Relaxed crystal structures

Cu3NbS4 (P-43m), relaxed in PBE:
{"group": "P-43m", "cell": {"a": 5.541}, "sites": [["Cu", "3c", 0, 0.5, 0.5], ["Nb", "1b", 0.5, 0.5, 0.5], ["S", "4e", 0.2583, 0.2583, 0.2583]]}

CuBS2 (I-42d), relaxed in PBE:
{"group": "I-42d", "cell": {"a": 5.016, "c": 9.084}, "sites": [["Cu", "4a", 0, 0, 0], ["B", "4b", 0, 0, 0.5], ["S", "8d", 0.3043, 0.25, 0.125]]}

CuBeS2 (I-42d), relaxed in PBE:
{"group": "I-42d", "cell": {"a": 5.093, "c": 9.924}, "sites": [["Cu", "4a", 0, 0, 0], ["Be", "4b", 0, 0, 0.5], ["S", "8d", 0.2768, 0.25, 0.125]]}

ZnBeS2 (I-42d), relaxed in PBE:
{"group": "I-42d", "cell": {"a": 5.184, "c": 10.174}, "sites": [["Zn", "4a", 0, 0, 0], ["Be", "4b", 0, 0, 0.5], ["S", "8d", 0.2864, 0.25, 0.125]]}

Cu2Be4S3 (P-4m2), relaxed in PBE:
{"group": "P-4m2", "cell": {"a": 3.407, "c": 10.841}, "sites": [["Cu", "1a", 0, 0, 0], ["Cu", "1b", 0.5, 0.5, 0], ["Be", "2g", 0, 0.5, 0.1574], ["S", "2f", 0.5, 0.5, 0.2722], ["Be", "2g", 0, 0.5, 0.6132], ["S", "1d", 0, 0, 0.5]]}

CuBS2 (Pna21), relaxed in PBE:
{"group": "Pna2_1", "cell": {"a": 5.783, "b": 7.005, "c": 5.665}, "sites": [["Cu", "4a", 0.0859, 0.6265, 0.992], ["B", "4a", 0.0624, 0.1261, -0.0174], ["S", "4a", 0.0549, 0.1007, 0.3313], ["S", "4a", 0.1108, 0.648, 0.388]]}

LiCuS (F-43m), relaxed in PBE:
{"group": "F-43m", "cell": {"a": 5.571}, "sites": [["S", "4a", 0, 0, 0], ["Cu", "4c", 0.25, 0.25, 0.25], ["Li", "4d", 0.75, 0.75, 0.75]]}

Cu2Be3S4 (P-43m), relaxed in PBE:
{"group": "P-43m", "cell": {"a": 5.149}, "sites": [["Cu", "1a", 0, 0, 0], ["Cu", "1b", 0.5, 0.5, 0.5], ["Be", "3c", 0, 0.5, 0.5], ["S", "4e", 0.25, 0.25, 0.25]]}
